Relaxed structures from a DFT study of NH2NH adsorbed on Ru(10-15)

They can include metastable forms and reference structures, such as a clean host or a free molecule. Learned potentials proposed many of the starting structures, and made any amorphous part.

A slab (H3N2Ru80), relaxed in rev-vdW-DF2 with the first 40 atoms held:
85
Lattice="12.5651 0 0 -1.1695 10.7792 0 0 0 22.5" pbc="T T F"
Ru 6.883 0.747 6
Ru 6.591 3.442 6
Ru 6.299 6.136 6
Ru 6.006 8.831 6
Ru 0.308 0.034 6.134
Ru 0.016 2.728 6.134
Ru -0.276 5.423 6.134
Ru -0.569 8.118 6.134
Ru 4.544 1.856 6.804
Ru 4.252 4.551 6.804
Ru 3.96 7.246 6.804
Ru 3.667 9.941 6.804
Ru 10.535 1.143 6.937
Ru 10.242 3.838 6.937
Ru 9.95 6.533 6.937
Ru 9.657 9.227 6.937
Ru 2.498 0.271 7.607
Ru 2.205 2.966 7.607
Ru 1.913 5.661 7.607
Ru 1.621 8.355 7.607
Ru 8.196 2.252 7.741
Ru 7.903 4.947 7.741
Ru 7.611 7.642 7.741
Ru 7.318 10.337 7.741
Ru 0.159 1.381 8.411
Ru -0.134 4.075 8.411
Ru -0.426 6.77 8.411
Ru -0.718 9.465 8.411
Ru 6.149 0.667 8.544
Ru 5.857 3.362 8.544
Ru 5.564 6.057 8.544
Ru 5.272 8.752 8.544
Ru 10.385 2.49 9.214
Ru 10.092 5.185 9.214
Ru 9.8 7.88 9.214
Ru 9.508 10.574 9.214
Ru 3.81 1.777 9.348
Ru 3.518 4.471 9.348
Ru 3.225 7.166 9.348
Ru 2.933 9.861 9.348
Ru 8.349 0.897 10.009
Ru 8.047 3.587 10.003
Ru 7.759 6.305 10.017
Ru 7.493 8.978 10.034
Ru 1.766 0.195 10.11
Ru 1.475 2.893 10.119
Ru 1.179 5.581 10.112
Ru 0.888 8.28 10.113
Ru 5.997 2.014 10.794
Ru 5.706 4.71 10.796
Ru 5.412 7.408 10.787
Ru 5.127 10.096 10.796
Ru 11.967 1.306 10.933
Ru 11.384 6.684 10.93
Ru 11.1 9.395 10.933
Ru 11.676 4.007 10.951
Ru 3.933 0.434 11.638
Ru 3.637 3.114 11.636
Ru 3.333 5.811 11.648
Ru 3.042 8.51 11.647
Ru 9.626 2.402 11.734
Ru 9.332 5.068 11.679
Ru 8.752 10.501 11.755
Ru 9.026 7.757 11.883
Ru 1.577 1.539 12.323
Ru 1.269 4.242 12.337
Ru 1.006 6.916 12.326
Ru 0.73 9.65 12.329
Ru 7.548 0.816 12.472
Ru 7.252 3.517 12.469
Ru 6.923 6.183 12.473
Ru 6.65 8.916 12.478
Ru 11.894 2.643 13.092
Ru 11.555 5.386 13.128
Ru 11.38 8.069 13.06
Ru 11.026 10.771 13.08
Ru 5.323 1.935 13.232
Ru 5.012 4.625 13.231
Ru 4.723 7.329 13.226
Ru 4.43 10.023 13.23
N 9.641 7.473 13.947
H 9.048 5.535 14.322
N 9.902 6.117 14.438
H 9.127 8.016 14.651
H 10.165 6.156 15.433

A slab (H3N2Ru80), relaxed in rev-vdW-DF2 with the first 40 atoms held:
85
Lattice="12.5651 0 0 -1.1695 10.7792 0 0 0 22.5" pbc="T T F"
Ru 6.883 0.747 6
Ru 6.591 3.442 6
Ru 6.299 6.136 6
Ru 6.006 8.831 6
Ru 0.308 0.034 6.134
Ru 0.016 2.728 6.134
Ru -0.276 5.423 6.134
Ru -0.569 8.118 6.134
Ru 4.544 1.856 6.804
Ru 4.252 4.551 6.804
Ru 3.96 7.246 6.804
Ru 3.667 9.941 6.804
Ru 10.535 1.143 6.937
Ru 10.242 3.838 6.937
Ru 9.95 6.533 6.937
Ru 9.657 9.227 6.937
Ru 2.498 0.271 7.607
Ru 2.205 2.966 7.607
Ru 1.913 5.661 7.607
Ru 1.621 8.355 7.607
Ru 8.196 2.252 7.741
Ru 7.903 4.947 7.741
Ru 7.611 7.642 7.741
Ru 7.318 10.337 7.741
Ru 0.159 1.381 8.411
Ru -0.134 4.075 8.411
Ru -0.426 6.77 8.411
Ru -0.718 9.465 8.411
Ru 6.149 0.667 8.544
Ru 5.857 3.362 8.544
Ru 5.564 6.057 8.544
Ru 5.272 8.752 8.544
Ru 10.385 2.49 9.214
Ru 10.092 5.185 9.214
Ru 9.8 7.88 9.214
Ru 9.508 10.574 9.214
Ru 3.81 1.777 9.348
Ru 3.518 4.471 9.348
Ru 3.225 7.166 9.348
Ru 2.933 9.861 9.348
Ru 8.347 0.907 10.006
Ru 8.07 3.602 10.008
Ru 7.762 6.293 10.006
Ru 7.473 8.991 10.007
Ru 1.764 0.191 10.11
Ru 1.474 2.885 10.112
Ru 1.179 5.581 10.11
Ru 0.894 8.276 10.114
Ru 6 2.003 10.785
Ru 5.706 4.722 10.784
Ru 5.416 7.401 10.794
Ru 5.122 10.103 10.794
Ru 11.97 1.297 10.932
Ru 11.676 3.993 10.934
Ru 11.384 6.691 10.933
Ru 11.091 9.383 10.934
Ru 3.919 0.417 11.645
Ru 3.629 3.12 11.62
Ru 3.332 5.822 11.643
Ru 9.635 2.403 11.738
Ru 9.342 5.109 11.739
Ru 9.038 7.793 11.745
Ru 3.056 8.511 11.652
Ru 8.746 10.496 11.746
Ru 1.582 1.534 12.32
Ru 1.288 4.227 12.319
Ru 0.993 6.925 12.325
Ru 0.699 9.616 12.325
Ru 7.559 0.791 12.462
Ru 7.283 3.517 12.47
Ru 6.967 6.241 12.462
Ru 6.674 8.905 12.47
Ru 11.889 2.653 13.081
Ru 11.597 5.347 13.078
Ru 11.303 8.042 13.081
Ru 11.011 10.74 13.08
Ru 4.741 7.334 13.227
Ru 4.451 10.023 13.228
Ru 5.287 1.958 13.254
Ru 5 4.612 13.253
N 7.308 3.52 14.65
N 5.867 3.364 14.733
H 7.808 2.721 15.06
H 7.626 4.407 15.061
H 5.54 3.328 15.707

A slab (H3N2Ru80), relaxed in rev-vdW-DF2 with the first 40 atoms held:
85
Lattice="12.5651 0 0 -1.1695 10.7792 0 0 0 22.5" pbc="T T F"
Ru 6.883 0.747 6
Ru 6.591 3.442 6
Ru 6.299 6.136 6
Ru 6.006 8.831 6
Ru 0.308 0.034 6.134
Ru 0.016 2.728 6.134
Ru -0.276 5.423 6.134
Ru -0.569 8.118 6.134
Ru 4.544 1.856 6.804
Ru 4.252 4.551 6.804
Ru 3.96 7.246 6.804
Ru 3.667 9.941 6.804
Ru 10.535 1.143 6.937
Ru 10.242 3.838 6.937
Ru 9.95 6.533 6.937
Ru 9.657 9.227 6.937
Ru 2.498 0.271 7.607
Ru 2.205 2.966 7.607
Ru 1.913 5.661 7.607
Ru 1.621 8.355 7.607
Ru 8.196 2.252 7.741
Ru 7.903 4.947 7.741
Ru 7.611 7.642 7.741
Ru 7.318 10.337 7.741
Ru 0.159 1.381 8.411
Ru -0.134 4.075 8.411
Ru -0.426 6.77 8.411
Ru -0.718 9.465 8.411
Ru 6.149 0.667 8.544
Ru 5.857 3.362 8.544
Ru 5.564 6.057 8.544
Ru 5.272 8.752 8.544
Ru 10.385 2.49 9.214
Ru 10.092 5.185 9.214
Ru 9.8 7.88 9.214
Ru 9.508 10.574 9.214
Ru 3.81 1.777 9.348
Ru 3.518 4.471 9.348
Ru 3.225 7.166 9.348
Ru 2.933 9.861 9.348
Ru 8.346 0.908 10.008
Ru 8.058 3.601 10.01
Ru 7.763 6.292 10.007
Ru 7.466 8.989 10.006
Ru 1.765 0.196 10.112
Ru 1.477 2.882 10.117
Ru 1.181 5.585 10.115
Ru 0.892 8.274 10.113
Ru 6.005 2.015 10.793
Ru 5.707 4.71 10.796
Ru 5.419 7.405 10.795
Ru 5.122 10.1 10.795
Ru 11.676 3.992 10.934
Ru 11.39 6.693 10.941
Ru 11.098 9.386 10.939
Ru 11.975 1.295 10.951
Ru 3.926 0.426 11.649
Ru 3.64 3.126 11.644
Ru 3.344 5.815 11.645
Ru 3.051 8.51 11.646
Ru 9.632 2.404 11.74
Ru 9.338 5.106 11.741
Ru 9.045 7.793 11.716
Ru 8.758 10.494 11.713
Ru 1.584 1.549 12.334
Ru 1.293 4.226 12.322
Ru 0.986 6.929 12.335
Ru 0.718 9.614 12.317
Ru 7.553 0.82 12.469
Ru 7.258 3.516 12.471
Ru 6.968 6.213 12.471
Ru 6.671 8.903 12.471
Ru 11.894 2.692 13.089
Ru 11.605 5.328 13.088
Ru 11.313 8.06 13.118
Ru 11.041 10.695 13.133
Ru 5.323 1.942 13.228
Ru 5.034 4.637 13.233
Ru 4.741 7.331 13.23
Ru 4.45 10.027 13.23
N 10.2 10.111 14.817
H 9.303 8.252 14.859
N 10.245 8.672 14.903
H 9.252 10.438 15.037
H 10.715 8.386 15.771

A slab (H3N2Ru80), relaxed in rev-vdW-DF2 with the first 40 atoms held:
85
Lattice="12.5651 0 0 -1.1695 10.7792 0 0 0 22.5" pbc="T T F"
Ru 6.883 0.747 6
Ru 6.591 3.442 6
Ru 6.299 6.136 6
Ru 6.006 8.831 6
Ru 0.308 0.034 6.134
Ru 0.016 2.728 6.134
Ru -0.276 5.423 6.134
Ru -0.569 8.118 6.134
Ru 4.544 1.856 6.804
Ru 4.252 4.551 6.804
Ru 3.96 7.246 6.804
Ru 3.667 9.941 6.804
Ru 10.535 1.143 6.937
Ru 10.242 3.838 6.937
Ru 9.95 6.533 6.937
Ru 9.657 9.227 6.937
Ru 2.498 0.271 7.607
Ru 2.205 2.966 7.607
Ru 1.913 5.661 7.607
Ru 1.621 8.355 7.607
Ru 8.196 2.252 7.741
Ru 7.903 4.947 7.741
Ru 7.611 7.642 7.741
Ru 7.318 10.337 7.741
Ru 0.159 1.381 8.411
Ru -0.134 4.075 8.411
Ru -0.426 6.77 8.411
Ru -0.718 9.465 8.411
Ru 6.149 0.667 8.544
Ru 5.857 3.362 8.544
Ru 5.564 6.057 8.544
Ru 5.272 8.752 8.544
Ru 10.385 2.49 9.214
Ru 10.092 5.185 9.214
Ru 9.8 7.88 9.214
Ru 9.508 10.574 9.214
Ru 3.81 1.777 9.348
Ru 3.518 4.471 9.348
Ru 3.225 7.166 9.348
Ru 2.933 9.861 9.348
Ru 8.349 0.909 10.004
Ru 8.062 3.606 10.014
Ru 7.761 6.293 10.009
Ru 7.472 8.992 10.004
Ru 1.765 0.192 10.112
Ru 1.475 2.887 10.115
Ru 1.18 5.582 10.112
Ru 0.893 8.277 10.115
Ru 5.998 2.015 10.786
Ru 5.713 4.719 10.778
Ru 5.414 7.403 10.793
Ru 5.117 10.102 10.794
Ru 11.966 1.299 10.936
Ru 11.674 3.994 10.934
Ru 11.38 6.688 10.934
Ru 11.094 9.383 10.932
Ru 3.625 3.114 11.631
Ru 3.325 5.829 11.643
Ru 3.913 0.424 11.651
Ru 9.631 2.405 11.739
Ru 9.333 5.108 11.745
Ru 9.038 7.796 11.745
Ru 3.056 8.512 11.654
Ru 8.75 10.495 11.742
Ru 1.574 1.535 12.323
Ru 1.286 4.228 12.322
Ru 0.987 6.923 12.326
Ru 0.701 9.618 12.325
Ru 7.58 0.781 12.448
Ru 7.249 3.498 12.52
Ru 6.978 6.237 12.457
Ru 6.675 8.904 12.467
Ru 11.889 2.654 13.082
Ru 11.594 5.348 13.08
Ru 11.296 8.044 13.08
Ru 11.008 10.737 13.081
Ru 5.343 1.951 13.242
Ru 4.96 4.658 13.226
Ru 4.739 7.355 13.225
Ru 4.453 10.02 13.227
N 6.675 3.027 14.509
N 5.987 4.173 15.083
H 7.326 2.598 15.177
H 6.653 4.897 15.383
H 5.388 3.893 15.871

A slab (H3N2Ru80), relaxed in rev-vdW-DF2 with the first 40 atoms held:
85
Lattice="12.5651 0 0 -1.1695 10.7792 0 0 0 22.5" pbc="T T F"
Ru 6.883 0.747 6
Ru 6.591 3.442 6
Ru 6.299 6.136 6
Ru 6.006 8.831 6
Ru 0.308 0.034 6.134
Ru 0.016 2.728 6.134
Ru -0.276 5.423 6.134
Ru -0.569 8.118 6.134
Ru 4.544 1.856 6.804
Ru 4.252 4.551 6.804
Ru 3.96 7.246 6.804
Ru 3.667 9.941 6.804
Ru 10.535 1.143 6.937
Ru 10.242 3.838 6.937
Ru 9.95 6.533 6.937
Ru 9.657 9.227 6.937
Ru 2.498 0.271 7.607
Ru 2.205 2.966 7.607
Ru 1.913 5.661 7.607
Ru 1.621 8.355 7.607
Ru 8.196 2.252 7.741
Ru 7.903 4.947 7.741
Ru 7.611 7.642 7.741
Ru 7.318 10.337 7.741
Ru 0.159 1.381 8.411
Ru -0.134 4.075 8.411
Ru -0.426 6.77 8.411
Ru -0.718 9.465 8.411
Ru 6.149 0.667 8.544
Ru 5.857 3.362 8.544
Ru 5.564 6.057 8.544
Ru 5.272 8.752 8.544
Ru 10.385 2.49 9.214
Ru 10.092 5.185 9.214
Ru 9.8 7.88 9.214
Ru 9.508 10.574 9.214
Ru 3.81 1.777 9.348
Ru 3.518 4.471 9.348
Ru 3.225 7.166 9.348
Ru 2.933 9.861 9.348
Ru 8.348 0.908 10.009
Ru 8.056 3.601 10.011
Ru 7.762 6.294 10.007
Ru 7.474 8.991 10.012
Ru 1.766 0.197 10.112
Ru 1.473 2.882 10.118
Ru 1.18 5.584 10.118
Ru 0.89 8.271 10.112
Ru 6.004 2.016 10.794
Ru 5.708 4.711 10.796
Ru 5.418 7.404 10.795
Ru 5.122 10.1 10.796
Ru 11.966 1.304 10.937
Ru 11.673 3.993 10.933
Ru 11.377 6.679 10.931
Ru 11.102 9.382 10.941
Ru 3.927 0.428 11.649
Ru 3.631 3.122 11.646
Ru 3.339 5.816 11.646
Ru 3.05 8.508 11.647
Ru 9.631 2.404 11.742
Ru 9.338 5.108 11.742
Ru 9.053 7.797 11.723
Ru 8.76 10.494 11.724
Ru 1.563 1.523 12.334
Ru 1.281 4.229 12.322
Ru 0.972 6.933 12.336
Ru 0.741 9.623 12.303
Ru 7.553 0.82 12.469
Ru 7.255 3.515 12.473
Ru 6.967 6.212 12.47
Ru 6.668 8.905 12.473
Ru 11.882 2.667 13.087
Ru 11.595 5.34 13.087
Ru 11.318 8.105 13.141
Ru 11.039 10.688 13.132
Ru 5.322 1.941 13.23
Ru 5.029 4.636 13.23
Ru 4.74 7.33 13.229
Ru 4.449 10.027 13.231
H 8.891 9.279 14.787
N 10.884 9.36 14.756
H -0.935 9.467 15.449
N 9.651 9.231 15.477
H 9.611 8.301 15.912
